Relaxed structures from a DFT study of an O vacancy near the interface of nitrided SiO2 on the polar faces of 4H-SiC

They can include metastable forms and reference structures, such as a clean host or a free molecule. Learned potentials proposed many of the starting structures, and made any amorphous part.

A periodic cell (C166H6N26O123Si244, charge +1, net moment 1 μB), relaxed in HSE06:
565
Lattice="10.6704 11.089 0 -11.524 11.089 0 -0.4669 -0.38 26.8402" pbc="T T T"
C -3.538 11.792 0.561
C 7.56 11.784 0.57
C 3.294 7.296 0.709
C 0.21 7.944 0.696
C -9.495 13.153 0.729
C 1.609 13.153 0.726
C 2.862 18.385 0.705
C -0.223 19.036 0.697
C -0.97 2.941 0.824
C -4.759 6.52 0.766
C -1.393 14.031 0.815
C -5.188 17.613 0.77
C 1.213 5.06 0.882
N -2.722 8.788 0.912
N 8.373 8.787 0.914
N -5.691 9.567 0.894
N 5.407 9.565 0.897
N -0.551 10.972 0.916
N 10.544 10.971 0.923
N -6.518 12.467 0.949
N 4.583 12.467 0.949
C 0.786 16.151 0.88
N -1.849 5.826 1.033
N 2.452 10.25 0.961
N -8.647 10.25 0.963
N -4.428 14.699 0.992
N 6.669 14.697 0.997
N -7.329 15.375 0.996
N 3.768 15.375 0.995
N -2.278 16.916 1.03
Si -6.07 7.857 1.307
Si 5.027 7.857 1.319
Si -1.049 9.288 1.313
Si -3.994 10.008 1.277
Si 7.103 10.004 1.287
Si -1.793 12.224 1.325
Si 9.305 12.223 1.335
Si -1.478 20.378 1.32
Si 0.765 3.334 1.446
Si 2.946 5.518 1.443
Si -3.051 7.079 1.425
Si 1.994 8.552 1.352
Si -6.958 10.759 1.387
Si 4.14 10.759 1.389
Si -9.946 11.414 1.379
Si 1.153 11.415 1.377
Si -4.843 12.993 1.372
Si 6.255 12.993 1.377
Si -7.764 13.68 1.385
Si 3.336 13.68 1.387
Si 0.34 14.423 1.441
Si 2.519 16.609 1.441
Si -3.478 18.167 1.429
Si 1.565 19.641 1.351
Si -2.323 4.139 1.459
Si -0.161 6.251 1.488
Si -2.748 15.227 1.453
Si -5.681 15.868 1.455
Si 5.416 15.869 1.456
Si -0.589 17.34 1.486
C -6.105 7.774 3.216
C 4.993 7.775 3.224
C 1.994 8.498 3.245
C -0.969 9.239 3.223
C -3.968 10.031 3.201
C 7.129 10.029 3.208
C -1.839 12.223 3.227
C 9.257 12.223 3.233
C 1.564 19.587 3.244
C -1.399 20.328 3.228
C 0.746 3.335 3.309
C -2.266 4.089 3.32
C 2.883 5.567 3.309
C -0.119 6.289 3.336
C -3.119 7.059 3.296
C -6.956 10.734 3.268
C 4.142 10.734 3.271
C -9.946 11.469 3.265
C 1.153 11.47 3.264
C -4.813 12.947 3.259
C 6.285 12.945 3.262
C -7.811 13.682 3.276
C 3.287 13.681 3.277
C 0.321 14.423 3.306
C -2.692 15.177 3.316
C -5.667 15.92 3.318
C 5.429 15.919 3.319
C 2.455 16.655 3.308
C -0.547 17.377 3.334
C -3.546 18.147 3.299
Si 0.301 1.606 3.899
Si 2.454 3.831 3.926
Si -0.55 4.562 3.937
Si -3.541 5.331 3.937
Si 4.583 6.064 3.921
Si 1.591 6.788 3.923
Si -1.408 7.54 3.919
Si -4.399 8.3 3.874
Si 6.699 8.299 3.881
Si -7.389 9.006 3.878
Si 3.709 9.007 3.883
Si 0.723 9.74 3.886
Si -2.258 10.487 3.857
Si 8.838 10.487 3.863
Si -5.247 11.23 3.892
Si 5.849 11.23 3.897
Si -8.237 11.96 3.905
Si 2.86 11.96 3.907
Si -0.126 12.694 3.896
Si -3.116 13.442 3.902
Si 7.98 13.443 3.906
Si -6.097 14.18 3.911
Si 5.001 14.18 3.913
Si 2.028 14.92 3.925
Si -0.976 15.65 3.935
Si -3.967 16.418 3.937
Si 4.156 17.154 3.919
Si 1.164 17.877 3.921
Si -1.835 18.628 3.92
Si 0.295 20.829 3.886
C 0.3 1.608 5.788
C 2.448 3.836 5.806
C -0.548 4.57 5.813
C -3.541 5.326 5.814
C 4.581 6.064 5.806
C 1.589 6.792 5.809
C -1.409 7.538 5.803
C -4.403 8.283 5.779
C 6.695 8.282 5.785
C -7.387 9.003 5.782
C 3.711 9.004 5.787
C 0.728 9.736 5.782
C -2.26 10.479 5.761
C 8.836 10.479 5.765
C -5.248 11.227 5.79
C 5.849 11.227 5.795
C -8.234 11.963 5.796
C 2.864 11.963 5.799
C -0.125 12.696 5.786
C -3.111 13.439 5.792
C 7.985 13.44 5.795
C -6.091 14.183 5.797
C 5.006 14.183 5.799
C 2.021 14.924 5.806
C -0.975 15.657 5.812
C -3.967 16.413 5.814
C 4.153 17.152 5.803
C 1.161 17.879 5.808
C -1.837 18.626 5.804
C 0.3 20.825 5.781
Si 0.737 3.336 6.414
Si -2.264 4.085 6.412
Si 2.877 5.564 6.422
Si -0.127 6.305 6.416
Si -3.119 7.051 6.423
Si -6.103 7.784 6.423
Si 4.994 7.784 6.427
Si 2.008 8.514 6.431
Si -0.978 9.258 6.416
Si -3.968 9.998 6.41
Si 7.129 9.998 6.415
Si -6.956 10.728 6.416
Si 4.142 10.729 6.422
Si -9.942 11.458 6.402
Si 1.156 11.459 6.405
Si -1.833 12.197 6.397
Si 9.263 12.198 6.399
Si -4.816 12.948 6.42
Si 6.28 12.949 6.424
Si -7.796 13.689 6.415
Si 3.302 13.689 6.418
Si 0.31 14.423 6.414
Si -2.69 15.172 6.412
Si -5.672 15.912 6.428
Si 5.425 15.913 6.428
Si 2.45 16.652 6.421
Si -0.554 17.392 6.416
Si -3.545 18.138 6.427
Si 1.581 19.601 6.427
Si -1.406 20.346 6.417
C -1.407 1.103 8.277
C 0.738 3.338 8.294
C -2.269 4.09 8.283
C -5.249 4.821 8.315
C 2.88 5.563 8.3
C -0.13 6.31 8.291
C -3.115 7.045 8.315
C -6.104 7.776 8.313
C 4.993 7.777 8.319
C -9.092 8.509 8.324
C 2.008 8.511 8.329
C -0.975 9.26 8.31
C -3.969 9.993 8.303
C 7.127 9.994 8.308
C -6.957 10.725 8.312
C 4.141 10.726 8.318
C -9.939 11.452 8.28
C 1.16 11.452 8.285
C -1.832 12.191 8.275
C -4.817 12.95 8.308
C 6.28 12.951 8.312
C -7.79 13.692 8.293
C 3.308 13.692 8.295
C 0.311 14.425 8.296
C -2.696 15.176 8.283
C -5.675 15.909 8.316
C 2.452 16.65 8.299
C -0.56 17.397 8.292
C -3.542 18.133 8.319
C -1.405 20.348 8.309
Si -1.003 2.838 8.863
Si -3.965 3.593 8.936
Si 1.166 5.097 8.892
Si -1.827 5.807 8.931
Si -4.824 6.546 8.945
Si -2.683 8.772 8.938
Si -5.676 9.493 8.944
Si -11.639 10.982 8.933
Si -0.541 10.983 8.936
Si -3.535 11.716 8.931
Si 7.56 11.717 8.935
Si -6.526 12.453 8.936
Si 4.571 12.454 8.942
Si -9.488 13.165 8.883
Si 1.61 13.166 8.889
Si -1.43 13.925 8.865
Si -4.392 14.679 8.935
Si -7.379 15.414 8.95
Si 0.738 16.184 8.892
Si -2.255 16.892 8.934
Si -5.251 17.634 8.948
Si -3.111 19.86 8.942
Si -7.808 7.278 8.958
Si 3.29 7.278 8.962
Si 0.295 8.022 8.954
Si 5.422 9.494 8.952
Si -8.667 10.233 8.953
Si 2.432 10.235 8.96
Si 3.719 15.415 8.951
Si -0.135 19.109 8.953
C -1.01 2.836 10.71
C -9.479 13.152 10.742
C 1.622 13.155 10.749
C -1.437 13.921 10.714
C -3.957 3.597 10.829
C 1.17 5.109 10.754
C -1.82 5.804 10.831
C -4.819 6.544 10.84
C -2.679 8.778 10.831
C -5.682 9.48 10.843
C -11.633 10.989 10.836
C -0.532 10.991 10.842
C -3.532 11.719 10.826
C 7.562 11.721 10.831
C -6.531 12.45 10.829
C 4.566 12.453 10.837
C -4.384 14.682 10.829
C 0.74 16.196 10.753
C -2.252 16.887 10.836
C -5.248 17.631 10.844
C -3.109 19.867 10.836
C -7.817 7.269 10.864
C 3.283 7.268 10.871
C 0.284 8.018 10.864
C 5.417 9.482 10.855
C -8.675 10.225 10.863
C 2.427 10.228 10.873
C -7.376 15.414 10.859
C 3.722 15.417 10.86
C -0.149 19.104 10.862
Si 0.734 3.334 11.137
Si 0.307 14.422 11.142
Si -1.386 1.144 11.425
Si -2.228 4.069 11.425
Si -3.103 7.048 11.432
Si -3.976 9.997 11.446
Si -1.813 12.231 11.433
Si -4.822 12.955 11.43
Si 6.273 12.961 11.435
Si -2.658 15.148 11.434
Si -3.532 18.135 11.434
Si -5.23 4.822 11.477
Si 2.849 5.538 11.496
Si -0.116 6.277 11.489
Si -6.11 7.749 11.491
Si 4.988 7.748 11.499
Si -9.114 8.493 11.485
Si 1.988 8.494 11.491
Si -0.977 9.28 11.474
Si 7.122 10 11.456
Si -6.958 10.721 11.453
Si 4.144 10.725 11.468
Si -9.936 11.481 11.496
Si 1.166 11.484 11.504
Si -7.822 13.682 11.452
Si 3.279 13.689 11.463
Si -5.658 15.905 11.475
Si 2.419 16.629 11.491
Si -0.549 17.364 11.488
Si -1.406 20.369 11.474
C 0.737 3.329 12.861
C 0.308 14.416 12.866
C -1.368 1.175 13.32
C -2.188 4.061 13.336
C -3.094 7.06 13.297
C -3.985 10.004 13.331
C 7.115 10.011 13.347
C -6.963 10.703 13.341
C -1.796 12.257 13.334
C -4.839 12.96 13.297
C 6.258 12.974 13.304
C -3.525 18.146 13.3
C -5.188 4.832 13.393
C 2.833 5.497 13.444
C -0.122 6.253 13.449
C -6.128 7.718 13.413
C 4.972 7.716 13.427
C -9.134 8.481 13.372
C 1.972 8.484 13.382
C -0.982 9.311 13.385
C 4.144 10.711 13.364
C -7.842 13.689 13.357
C 3.263 13.701 13.374
C -2.621 15.131 13.354
C -5.616 15.907 13.392
C 2.397 16.59 13.432
C -0.559 17.34 13.445
C -1.414 20.404 13.387
C -9.938 11.502 13.483
C 1.169 11.508 13.495
Si 0.357 1.84 13.881
Si -2.685 2.372 13.887
Si 2.211 3.729 13.879
Si -0.371 4.381 13.886
Si -3.428 5.334 13.916
Si -7.415 8.977 13.923
Si 3.688 8.981 13.937
Si -2.295 10.551 13.937
Si 8.807 10.565 13.943
Si -5.271 11.237 13.928
Si -0.069 12.929 13.889
Si -3.121 13.438 13.921
Si 1.783 14.825 13.883
Si -0.802 15.468 13.89
Si -3.857 16.414 13.912
Si -1.417 7.583 13.955
Si -4.396 8.262 13.962
Si 6.704 8.264 13.968
Si 5.839 11.254 13.951
Si -8.196 11.965 13.99
Si 2.913 11.979 14.009
Si -6.108 14.192 13.959
Si 4.997 14.218 13.985
Si -1.848 18.675 13.955
Si -6.543 5.961 14.055
Si 4.566 5.951 14.063
Si 1.573 6.732 14.09
Si -10.382 9.743 14.065
Si 0.719 9.748 14.062
Si 1.136 17.819 14.08
C 0.731 3.295 15.174
C 0.303 14.39 15.18
H -4.38 8.261 15.442
H 6.721 8.26 15.45
O -2.693 2.242 15.522
O -3.129 5.457 15.53
O -7.615 8.935 15.547
O -3.555 16.546 15.525
O 3.488 8.937 15.566
O -2.548 10.728 15.573
O 8.565 10.78 15.58
O -7.902 12.023 15.618
O 3.23 12.058 15.635
O -3.154 13.262 15.561
O 4.606 5.656 15.716
N -1.589 7.78 15.673
N -5.232 11.47 15.674
N 5.901 11.52 15.703
N -6.175 14.135 15.712
O 4.13 16.765 15.699
N -2.025 18.88 15.675
N 0.733 9.44 15.814
N 4.953 14.197 15.75
N 0.306 20.521 15.817
N 1.643 6.805 15.881
N 1.193 17.888 15.861
Si -3.615 11.823 16.18
Si 7.524 11.909 16.167
H 0.713 3.265 16.262
Si -8.97 8.439 16.282
Si 2.12 8.454 16.288
Si -6.484 12.509 16.271
Si 4.643 12.565 16.29
H 0.286 14.363 16.267
Si -2.11 6.326 16.432
Si -2.536 17.422 16.416
O -0.735 5.459 16.714
Si -0.624 8.79 16.69
Si -6.506 15.499 16.691
Si 4.598 15.585 16.73
O -1.18 16.547 16.727
Si -1.045 19.876 16.703
Si 0.606 6.273 17.183
Si 0.181 17.358 17.18
O -4.953 5.155 17.711
O 0.048 7.712 17.72
O 7.572 12.137 17.738
O -5.287 15.997 17.669
O -3.372 17.851 17.725
O -0.408 18.779 17.729
O -2.872 6.768 17.759
O -8.517 8.424 17.811
O 2.584 8.507 17.835
O -1.318 9.711 17.828
O -3.632 11.917 17.762
O -7.606 15.011 17.816
O 3.518 15.016 17.846
O -1.76 20.783 17.842
O -6.628 12.592 17.89
O 4.499 12.601 17.913
Si -4.197 6.306 18.546
Si -4.595 17.17 18.485
O 1.146 5.679 18.622
O 0.742 16.754 18.602
O 5.753 7.242 18.739
Si -7.531 13.664 18.734
O 0.266 0.669 18.826
O -5.121 7.615 18.771
O -0.056 11.724 18.8
Si 3.628 13.689 18.776
O -9.013 13.069 18.936
O 2.156 13.092 19.057
Si -1.052 10.5 19.205
Si 9.989 10.498 19.219
Si -8.632 8.854 19.345
Si -3.891 11.443 19.271
Si 7.304 11.82 19.287
Si 2.36 8.868 19.366
O -5.011 10.272 19.353
O -9.048 10.414 19.365
O 2.158 10.449 19.505
Si -9.808 11.83 19.55
Si 1.33 11.856 19.626
O 8.531 10.891 19.745
Si -5.556 8.794 19.789
O -2.469 10.915 19.785
O -3.614 5.72 19.931
Si 5.317 8.213 19.872
O -4.035 16.785 19.927
Si 0.654 6.38 20.036
O -7.154 8.778 19.976
Si 0.276 17.461 20.023
O -0.968 6.3 20.135
O 1.364 7.856 20.101
O 3.843 8.617 20.079
O -4.152 12.783 20.128
O 7.362 13.202 20.105
O -1.363 17.251 20.117
O 0.993 18.933 20.083
O -6.919 13.901 20.204
O 4.322 13.908 20.213
O -0.355 9.839 20.55
O -0.851 20.948 20.583
Si -2.285 5.669 20.848
O -2.551 14.878 20.824
Si -2.655 16.499 20.752
O 6.361 8.664 20.916
O -10.092 11.974 21.15
O -4.929 8.417 21.225
O 0.946 11.994 21.202
O -2.049 4.115 21.262
Si -3.617 13.749 21.32
O 1.184 5.675 21.396
O 0.777 16.763 21.399
Si -3.061 2.883 21.508
Si -6.404 13.736 21.725
Si -10.875 10.714 21.83
Si 0.185 10.694 21.843
Si 4.761 13.734 21.756
O -4.97 14.491 21.844
O 6.158 14.519 21.984
O 5.097 12.186 22.137
O -2.584 6.503 22.183
O -3.528 10.399 22.151
O 7.708 10.467 22.171
O -6.102 12.211 22.179
O -2.937 17.075 22.22
Si 6.696 9.273 22.419
O -2.917 12.893 22.499
O -2.429 1.884 22.611
Si -4.556 9.229 22.555
O 3.581 14.188 22.74
O -7.529 14.271 22.737
O -0.518 0.13 22.802
O -9.828 9.94 22.793
O 1.257 9.933 22.791
O -1.035 11.11 22.782
Si 1.272 5.784 23.006
Si -2.592 11.39 23.006
Si 0.879 16.876 23.005
O 5.357 9.805 23.11
Si 8.605 11.468 23.067
O 7.336 8.08 23.215
O -5.855 9.868 23.247
O 1.836 4.383 23.535
Si -3.39 6.742 23.544
O 2.306 6.938 23.459
Si 4.898 11.316 23.488
O 1.445 15.467 23.517
Si -3.777 17.637 23.456
O 1.904 18.03 23.463
O -3.875 8.263 23.617
Si -6.274 11.383 23.558
O -4.665 5.754 23.685
O -0.122 6.098 23.741
O -5.118 16.771 23.69
O 3.336 11.288 23.796
O -0.513 17.188 23.754
O -7.833 11.373 23.889
Si 3.183 3.676 24.037
Si 2.787 14.754 24.024
Si 2.056 10.378 24.137
Si -9.069 10.387 24.163
O 4.582 7.315 24.615
O -2.942 11.084 24.568
O 8.233 11.084 24.606
O -6.517 7.325 24.679
O 3.808 15.772 24.75
O 4.195 4.688 24.792
Si -5.79 5.884 24.831
Si 5.288 5.869 24.837
O -2.445 6.593 24.818
Si -8.107 7.547 24.799
Si 2.991 7.537 24.787
O 5.749 11.873 24.762
O -5.396 11.985 24.798
O -2.87 17.689 24.766
O -8.521 9.085 24.918
O 2.589 9.078 24.907
Si -0.98 6.053 25.116
O -10.033 11.237 25.133
O 1.124 11.259 25.104
O -8.889 13.641 25.062
O 2.245 13.641 25.063
Si -1.402 17.149 25.107
O -0.057 2.187 25.233
O -0.456 13.288 25.228
O -2.832 2.342 25.381
O -3.235 13.44 25.358
O -1.163 4.477 25.482
Si 7.189 11.926 25.544
Si -3.931 11.954 25.529
O -1.59 15.574 25.475
Si 1.42 1.669 25.693
Si 1.02 12.768 25.689
Si -1.785 14.007 25.84
Si -1.375 2.915 25.851
O 2.574 6.738 26.137
O -0.276 7.128 26.143
O 2.115 17.827 26.138
O -0.732 18.234 26.142
O -4.99 5.889 26.224
O -5.427 17.008 26.221
H 0.782 4.685 26.633
H 0.357 15.778 26.63
